Relaxed structures: Si0.34375Ge0.65625/Si0.59375Ge0.40625 on Si0.625Ge0.375(001)

Each layer is strained to the substrate's lattice, and an alloy is one quasirandom cell.

Bulk Si0.34375Ge0.65625, strained in its (001) plane (21 Ge and 11 Si atoms), relaxed in r2SCAN+rVV10:
32
Lattice="7.798 0 0 0 7.798 0 0 0 11.2135" pbc="T T T"
Ge 3.93 3.913 0.723
Ge 7.767 3.917 0.718
Ge 0.004 7.782 0.695
Ge 3.895 7.785 0.699
Ge 1.946 3.925 2.137
Si 5.852 3.926 2.136
Ge 1.942 7.77 2.133
Ge 5.855 7.771 2.131
Ge 5.88 1.977 3.529
Si 5.854 5.824 3.508
Si 1.945 5.854 3.53
Ge 1.919 1.942 3.553
Ge 3.905 1.926 4.947
Ge 7.794 5.845 4.911
Ge 3.904 5.871 4.889
Si 7.793 1.952 4.967
Si 7.771 0.008 6.301
Si 0.023 3.89 6.307
Ge 3.873 3.915 6.33
Si 3.927 7.781 6.322
Si 1.919 3.926 7.696
Ge 5.879 3.925 7.698
Ge 1.946 7.771 7.674
Si 5.853 7.77 7.674
Ge 5.851 1.918 9.071
Ge 1.945 1.977 9.076
Si 1.941 5.825 9.071
Si 5.856 5.876 9.066
Ge 3.902 5.844 10.449
Ge 3.902 1.955 10.508
Ge 7.794 1.951 10.513
Ge 7.794 5.848 10.454

A superlattice of the two layers (51 Ge and 45 Si atoms), relaxed in r2SCAN:
96
Lattice="7.798 0 0 0 7.798 0 0 0 33.3618" pbc="T T T"
Ge 0 7.79 0.649
Ge 3.899 0.019 0.704
Ge 3.923 3.882 0.728
Ge 7.775 3.909 0.693
Ge 1.94 3.92 2.138
Si 5.86 3.915 2.123
Ge 1.93 7.776 2.117
Ge 5.868 7.783 2.118
Ge 5.886 1.977 3.528
Si 5.857 5.824 3.487
Si 1.942 5.858 3.517
Ge 1.913 1.939 3.55
Ge 3.904 1.926 4.939
Ge 7.793 5.845 4.902
Ge 3.905 5.872 4.873
Si 7.794 1.952 4.969
Si 7.769 0.006 6.296
Si 0.023 3.892 6.302
Ge 3.874 3.917 6.321
Si 3.929 7.779 6.313
Si 1.919 3.927 7.69
Ge 5.879 3.926 7.693
Ge 1.946 7.77 7.668
Si 5.853 7.769 7.669
Ge 5.852 1.917 9.066
Ge 1.944 1.977 9.072
Si 1.94 5.825 9.066
Si 5.856 5.877 9.061
Ge 3.902 5.845 10.441
Ge 7.793 1.948 10.512
Ge 3.903 1.954 10.502
Ge 7.794 5.852 10.451
Ge 3.931 3.915 11.927
Ge 7.766 3.919 11.926
Ge 0.006 7.78 11.915
Ge 3.893 7.784 11.907
Ge 1.948 3.926 13.336
Si 5.85 3.929 13.345
Ge 5.848 7.769 13.344
Ge 1.95 7.769 13.353
Ge 5.868 1.979 14.735
Si 1.953 5.841 14.741
Si 5.845 5.822 14.725
Ge 1.93 1.955 14.76
Si 7.792 1.954 16.145
Ge -0.001 5.843 16.107
Ge 3.9 5.82 16.124
Ge 3.906 1.974 16.176
Ge 7.792 0.02 17.542
Ge 0.001 3.878 17.548
Si 3.898 3.911 17.565
Ge 3.905 7.782 17.575
Si 1.94 0.001 18.942
Si 1.974 3.898 18.918
Si 5.824 3.922 18.908
Si 5.858 7.776 18.95
Si 1.957 1.957 20.273
Ge 5.84 1.964 20.296
Si 1.928 5.841 20.253
Si 5.871 5.834 20.276
Si 0.035 1.981 21.637
Si 0.012 5.815 21.615
Ge 3.888 5.845 21.641
Si 3.862 1.954 21.66
Si 3.882 0.026 22.998
Si 0.04 3.905 22.997
Si 3.86 3.874 23.017
Ge 0.015 7.79 22.976
Ge 5.852 3.894 24.343
Ge 1.976 0 24.427
Ge 5.821 0.004 24.372
Si 1.948 3.898 24.397
Si 1.93 1.982 25.779
Ge 5.871 1.958 25.803
Si 1.982 5.815 25.773
Ge 5.813 5.839 25.795
Si 0.033 1.955 27.159
Ge 3.866 1.984 27.188
Ge 0.036 5.844 27.152
Si 3.862 5.814 27.183
Ge 0.02 0.027 28.568
Ge 0.012 3.873 28.574
Si 3.886 3.927 28.583
Ge 3.88 7.768 28.574
Si 5.826 3.918 29.917
Si 5.852 7.78 29.93
Si 1.947 0.006 29.989
Si 1.972 3.895 29.959
Si 1.959 1.961 31.326
Ge 5.839 1.953 31.299
Si 1.923 5.839 31.293
Si 5.875 5.845 31.266
Ge 3.906 5.844 32.644
Si 7.791 5.836 32.633
Si 0.017 1.963 32.662
Si 3.883 1.955 32.685
